Relaxed structures from a DFT study of the D022 Al3Nb(112) / 2.4 O atoms per nm² / D022 Al3Nb(112) junction

They can include metastable forms and reference structures, such as a clean host or a free molecule. Learned potentials proposed many of the starting structures, and made any amorphous part.

One of the parted halves (45 Al, 15 Nb and 2 O atoms), relaxed in r2SCAN with the first 24 atoms held:
62
Lattice="7.4268 0 0 -2.9747 11.1157 0 0 0 34" pbc="T T F"
Nb 6.695 0.515 24.951
Al 3.971 1.441 24.951
Al 1.248 2.368 24.951
Al 5.951 3.294 24.951
Nb 3.228 4.22 24.951
Al 0.504 5.146 24.951
Al 5.207 6.073 24.951
Al 2.484 6.999 24.951
Nb -0.24 7.925 24.951
Al 4.464 8.852 24.951
Al 1.74 9.778 24.951
Al -0.983 10.704 24.951
Al 4.961 0.383 27.243
Nb 2.238 1.31 27.243
Al -0.486 2.236 27.243
Al 4.218 3.162 27.243
Al 1.494 4.089 27.243
Nb -1.229 5.015 27.243
Al 3.474 5.941 27.243
Al 0.75 6.867 27.243
Al -1.973 7.794 27.243
Nb 2.73 8.72 27.243
Al 0.007 9.646 27.243
Al -2.717 10.573 27.243
O -0.049 5.859 16.955
O -1.049 8.582 17.073
Al 0.388 7.539 17.523
Al 3.712 3.684 17.885
Al -0.455 10.149 17.942
Al 7.155 0.058 17.961
Al 4.419 0.851 18.044
Al 1.01 4.6 17.977
Al 4.878 8.42 18.046
Nb 1.774 1.814 18.142
Al 6.492 2.75 18.116
Nb 5.784 5.429 18.099
Al 3.108 6.509 18.1
Nb 2.339 9.213 18.178
Nb 4.73 2.615 20.342
Al 2.01 3.527 20.332
Nb 1.28 6.311 20.334
Al -1.46 7.238 20.303
Al 0.524 9.09 20.271
Al 2.772 0.727 20.356
Al 0.048 1.669 20.367
Al -0.674 4.439 20.351
Al 3.987 5.365 20.372
Al 3.249 8.167 20.414
Nb -2.199 10.021 20.38
Al 2.509 10.939 20.354
Al 5.721 1.556 22.638
Al 2.989 2.484 22.649
Al 2.248 5.264 22.638
Al -0.476 6.189 22.632
Al 1.502 8.052 22.638
Al -1.199 8.954 22.641
Al 1.019 0.627 22.655
Nb 0.27 3.414 22.664
Al 4.98 4.336 22.653
Nb 4.236 7.114 22.66
Al 3.487 9.899 22.658
Nb 0.758 10.824 22.665

One of the parted halves (45 Al, 15 Nb and 1 O atoms), relaxed in r2SCAN with the first 24 atoms held:
61
Lattice="7.4268 0 0 -2.9747 11.1157 0 0 0 34" pbc="T T F"
Al 1.241 0.658 6.5
Nb 5.944 1.584 6.5
Al 3.221 2.51 6.5
Al 0.497 3.437 6.5
Al 5.201 4.363 6.5
Nb 2.477 5.289 6.5
Al -0.246 6.216 6.5
Al 4.457 7.142 6.5
Al 1.734 8.068 6.5
Nb -0.99 8.995 6.5
Al 3.713 9.921 6.5
Al 0.99 10.847 6.5
Al 6.934 0.526 8.792
Al 4.211 1.453 8.792
Nb 1.487 2.379 8.792
Al 6.191 3.305 8.792
Al 3.467 4.231 8.792
Al 0.744 5.158 8.792
Nb 5.447 6.084 8.792
Al 2.723 7.01 8.792
Al 0 7.937 8.792
Al 4.703 8.863 8.792
Nb 1.98 9.789 8.792
Al -0.744 10.716 8.792
Al 5.195 0.407 11.098
Al 2.457 1.338 11.103
Al -0.263 2.257 11.096
Nb 4.441 3.187 11.081
Al 1.722 4.114 11.097
Al -1.004 5.04 11.1
Al 3.698 5.969 11.092
Nb 0.975 6.892 11.077
Al -1.744 7.817 11.1
Al 2.955 8.749 11.105
Al 0.231 9.669 11.088
Nb -2.489 10.596 11.084
Nb 3.451 0.283 13.396
Al 0.709 1.216 13.406
Al 5.401 2.157 13.373
Al 2.689 3.059 13.414
Nb -0.038 3.995 13.421
Al 4.672 4.905 13.369
Al 1.944 5.855 13.362
Al -0.776 6.765 13.419
Nb 3.951 7.687 13.409
Al 1.209 8.626 13.384
Al -1.522 9.569 13.38
Al 3.195 10.474 13.415
Nb 6.403 1.108 15.593
Nb 2.966 4.826 15.609
Al 2.197 7.564 15.641
Nb -0.502 8.525 15.598
Al 1.706 0.12 15.689
Al 3.761 1.964 15.681
Al 0.356 5.756 15.669
Al 4.268 9.442 15.719
Al 5.739 3.74 15.789
Al 1.511 10.328 15.847
Al 1.038 2.909 15.873
Al 5.034 6.739 15.931
O 4.775 5.08 16.613

One of the parted halves (45 Al, 15 Nb and 1 O atoms), relaxed in r2SCAN with the first 24 atoms held:
61
Lattice="7.4268 0 0 -2.9747 11.1157 0 0 0 34" pbc="T T F"
Nb 6.695 0.515 24.951
Al 3.971 1.441 24.951
Al 1.248 2.368 24.951
Al 5.951 3.294 24.951
Nb 3.228 4.22 24.951
Al 0.504 5.146 24.951
Al 5.207 6.073 24.951
Al 2.484 6.999 24.951
Nb -0.24 7.925 24.951
Al 4.464 8.852 24.951
Al 1.74 9.778 24.951
Al -0.983 10.704 24.951
Al 4.961 0.383 27.243
Nb 2.238 1.31 27.243
Al -0.486 2.236 27.243
Al 4.218 3.162 27.243
Al 1.494 4.089 27.243
Nb -1.229 5.015 27.243
Al 3.474 5.941 27.243
Al 0.75 6.867 27.243
Al -1.973 7.794 27.243
Nb 2.73 8.72 27.243
Al 0.007 9.646 27.243
Al -2.717 10.573 27.243
O -1.3 7.321 17.133
Al 0.367 7.465 17.82
Al 7.186 0.038 17.881
Al 3.751 3.722 17.878
Al 2.977 6.517 18.04
Al 4.868 8.385 17.954
Al 4.458 0.919 18.06
Nb 1.803 1.827 18.148
Al 6.487 2.819 18.061
Al 1.007 4.556 18.097
Nb 5.765 5.522 18.138
Nb 2.287 9.225 18.143
Al -0.406 10.278 18.07
Al 0.04 1.675 20.334
Al 3.982 5.382 20.324
Nb 1.259 6.325 20.333
Al 0.523 9.086 20.323
Nb -2.19 10.004 20.318
Al 2.509 10.94 20.336
Al 2.772 0.747 20.371
Nb 4.74 2.618 20.352
Al 2.022 3.524 20.359
Al -0.69 4.442 20.378
Al -1.467 7.233 20.374
Al 3.267 8.144 20.363
Al 1.019 0.634 22.646
Al 5.726 1.551 22.639
Al 4.974 4.345 22.647
Al 2.25 5.263 22.641
Al -0.471 6.19 22.65
Al 1.507 8.048 22.642
Al -1.215 8.97 22.642
Al 3.483 9.893 22.644
Al 2.994 2.486 22.658
Nb 0.272 3.409 22.666
Nb 4.228 7.118 22.659
Nb 0.765 10.823 22.662

One of the parted halves (45 Al, 15 Nb and 2 O atoms), relaxed in r2SCAN with the first 24 atoms held:
62
Lattice="7.4268 0 0 -2.9747 11.1157 0 0 0 34" pbc="T T F"
Al 1.241 0.658 6.5
Nb 5.944 1.584 6.5
Al 3.221 2.51 6.5
Al 0.497 3.437 6.5
Al 5.201 4.363 6.5
Nb 2.477 5.289 6.5
Al -0.246 6.216 6.5
Al 4.457 7.142 6.5
Al 1.734 8.068 6.5
Nb -0.99 8.995 6.5
Al 3.713 9.921 6.5
Al 0.99 10.847 6.5
Al 6.934 0.526 8.792
Al 4.211 1.453 8.792
Nb 1.487 2.379 8.792
Al 6.191 3.305 8.792
Al 3.467 4.231 8.792
Al 0.744 5.158 8.792
Nb 5.447 6.084 8.792
Al 2.723 7.01 8.792
Al 0 7.937 8.792
Al 4.703 8.863 8.792
Nb 1.98 9.789 8.792
Al -0.744 10.716 8.792
Al 5.194 0.405 11.102
Al 2.463 1.333 11.102
Al -0.262 2.253 11.091
Nb 4.443 3.185 11.086
Al 1.727 4.11 11.099
Al -1.004 5.035 11.097
Al 3.695 5.967 11.092
Nb 0.972 6.89 11.078
Al -1.744 7.818 11.101
Al 2.96 8.74 11.097
Al 0.231 9.675 11.087
Nb -2.491 10.596 11.083
Al 1.208 8.602 13.349
Nb 3.465 0.276 13.406
Al 0.714 1.209 13.389
Al 5.401 2.159 13.384
Al 2.699 3.051 13.42
Nb -0.035 3.991 13.419
Al 4.668 4.903 13.366
Al 1.937 5.851 13.361
Al -0.787 6.753 13.419
Nb 3.936 7.697 13.427
Al -1.516 9.565 13.37
Al 3.186 10.466 13.421
Nb 6.435 1.115 15.599
Nb 2.97 4.834 15.609
Nb -0.481 8.528 15.61
Al 1.721 0.162 15.663
Al 3.772 1.983 15.714
Al 0.346 5.708 15.651
Al 2.274 7.479 15.722
Al 4.33 9.484 15.681
Al 5.764 3.741 15.8
Al 1.053 2.921 15.867
Al 1.559 10.464 15.945
Al 5.023 6.744 15.955
O 4.806 5.074 16.609
O 1.337 8.795 16.599

One of the parted halves (45 Al and 15 Nb atoms), relaxed in r2SCAN with the first 24 atoms held:
60
Lattice="7.4268 0 0 -2.9747 11.1157 0 0 0 34" pbc="T T F"
Nb 6.695 0.515 24.951
Al 3.971 1.441 24.951
Al 1.248 2.368 24.951
Al 5.951 3.294 24.951
Nb 3.228 4.22 24.951
Al 0.504 5.146 24.951
Al 5.207 6.073 24.951
Al 2.484 6.999 24.951
Nb -0.24 7.925 24.951
Al 4.464 8.852 24.951
Al 1.74 9.778 24.951
Al -0.983 10.704 24.951
Al 4.961 0.383 27.243
Nb 2.238 1.31 27.243
Al -0.486 2.236 27.243
Al 4.218 3.162 27.243
Al 1.494 4.089 27.243
Nb -1.229 5.015 27.243
Al 3.474 5.941 27.243
Al 0.75 6.867 27.243
Al -1.973 7.794 27.243
Nb 2.73 8.72 27.243
Al 0.007 9.646 27.243
Al -2.717 10.573 27.243
Al 3.714 3.699 17.884
Al 0.246 7.405 17.884
Al 4.206 11.11 17.884
Al 4.434 0.878 18.064
Nb 1.784 1.794 18.141
Al 6.481 2.794 18.064
Al 0.967 4.583 18.064
Nb 5.743 5.498 18.141
Al 3.014 6.5 18.064
Al 4.926 8.288 18.064
Nb 2.276 9.204 18.142
Al -0.454 10.205 18.063
Al 0.04 1.673 20.335
Nb 4.735 2.609 20.344
Al 2.02 3.527 20.335
Al 3.999 5.379 20.335
Nb 1.268 6.314 20.344
Al -1.447 7.232 20.335
Al 0.532 9.084 20.335
Nb -2.199 10.019 20.344
Al 2.513 10.937 20.336
Al 2.771 0.739 20.37
Al -0.696 4.445 20.37
Al 3.262 8.151 20.371
Al 1.016 0.634 22.648
Al 5.723 1.553 22.639
Al 2.992 2.484 22.648
Al 4.975 4.34 22.648
Al 2.255 5.259 22.64
Al -0.475 6.189 22.648
Al 1.508 8.045 22.649
Al -1.21 8.962 22.638
Al 3.485 9.895 22.648
Nb 0.271 3.412 22.662
Nb 4.23 7.117 22.662
Nb 0.763 10.822 22.662

One of the parted halves (45 Al and 15 Nb atoms), relaxed in r2SCAN with the first 24 atoms held:
60
Lattice="7.4268 0 0 -2.9747 11.1157 0 0 0 34" pbc="T T F"
Al 1.241 0.658 6.5
Nb 5.944 1.584 6.5
Al 3.221 2.51 6.5
Al 0.497 3.437 6.5
Al 5.201 4.363 6.5
Nb 2.477 5.289 6.5
Al -0.246 6.216 6.5
Al 4.457 7.142 6.5
Al 1.734 8.068 6.5
Nb -0.99 8.995 6.5
Al 3.713 9.921 6.5
Al 0.99 10.847 6.5
Al 6.934 0.526 8.792
Al 4.211 1.453 8.792
Nb 1.487 2.379 8.792
Al 6.191 3.305 8.792
Al 3.467 4.231 8.792
Al 0.744 5.158 8.792
Nb 5.447 6.084 8.792
Al 2.723 7.01 8.792
Al 0 7.937 8.792
Al 4.703 8.863 8.792
Nb 1.98 9.789 8.792
Al -0.744 10.716 8.792
Al 5.19 0.41 11.095
Al 2.458 1.341 11.104
Al -0.261 2.259 11.095
Nb 4.444 3.187 11.081
Al 1.722 4.115 11.095
Al -1.009 5.046 11.105
Al 3.699 5.965 11.095
Nb 0.977 6.892 11.081
Al -1.745 7.82 11.095
Al 2.95 8.752 11.105
Al 0.231 9.67 11.094
Nb -2.49 10.598 11.081
Nb 3.446 0.284 13.398
Al 0.715 1.219 13.408
Al 5.41 2.153 13.373
Al 2.694 3.071 13.408
Nb -0.022 3.989 13.399
Al 4.675 4.925 13.408
Al 1.943 5.859 13.372
Al -0.773 6.777 13.408
Nb 3.938 7.695 13.399
Al 1.207 8.63 13.408
Al -1.524 9.564 13.372
Al 3.186 10.482 13.407
Nb 6.396 1.099 15.601
Nb 2.929 4.805 15.601
Nb -0.538 8.51 15.601
Al 1.7 0.098 15.679
Al 3.747 2.014 15.679
Al 5.659 3.804 15.679
Al 0.279 5.72 15.679
Al 2.192 7.509 15.679
Al 4.239 9.426 15.679
Al 0.999 2.899 15.86
Al 4.958 6.604 15.859
Al 1.492 10.308 15.859

One of the parted halves (45 Al, 15 Nb and 2 O atoms), relaxed in r2SCAN with the first 24 atoms held:
62
Lattice="7.4268 0 0 -2.9747 11.1157 0 0 0 34" pbc="T T F"
Nb 6.695 0.515 24.951
Al 3.971 1.441 24.951
Al 1.248 2.368 24.951
Al 5.951 3.294 24.951
Nb 3.228 4.22 24.951
Al 0.504 5.146 24.951
Al 5.207 6.073 24.951
Al 2.484 6.999 24.951
Nb -0.24 7.925 24.951
Al 4.464 8.852 24.951
Al 1.74 9.778 24.951
Al -0.983 10.704 24.951
Al 4.961 0.383 27.243
Nb 2.238 1.31 27.243
Al -0.486 2.236 27.243
Al 4.218 3.162 27.243
Al 1.494 4.089 27.243
Nb -1.229 5.015 27.243
Al 3.474 5.941 27.243
Al 0.75 6.867 27.243
Al -1.973 7.794 27.243
Nb 2.73 8.72 27.243
Al 0.007 9.646 27.243
Al -2.717 10.573 27.243
O 1.603 6.093 16.933
O 0.508 8.873 17.11
Al 0.228 7.138 17.588
Al 3.758 3.601 17.882
Al 0.972 4.578 17.884
Al 4.206 11.091 17.873
Al 6.501 2.783 18.05
Al 3.028 6.371 18.025
Al -0.506 10.214 17.958
Al 4.45 0.902 18.101
Nb 1.808 1.764 18.129
Al 4.84 8.24 18.054
Nb 2.235 9.24 18.13
Nb 5.658 5.477 18.181
Al 0.059 1.676 20.326
Al 2.015 3.553 20.277
Al 3.983 5.378 20.344
Al -1.44 7.229 20.315
Nb -2.181 9.994 20.313
Al 2.532 10.95 20.347
Al 2.779 0.735 20.376
Nb 4.746 2.606 20.358
Al -0.675 4.448 20.356
Nb 1.258 6.325 20.386
Al 3.258 8.13 20.357
Al 0.543 9.096 20.378
Al 1.018 0.633 22.644
Al 5.729 1.556 22.642
Al 2.986 2.489 22.634
Al 2.255 5.251 22.641
Al -0.475 6.192 22.64
Al -1.212 8.96 22.637
Al 3.487 9.886 22.646
Nb 0.272 3.409 22.657
Al 4.979 4.342 22.652
Nb 4.224 7.119 22.668
Al 1.511 8.035 22.653
Nb 0.767 10.823 22.664
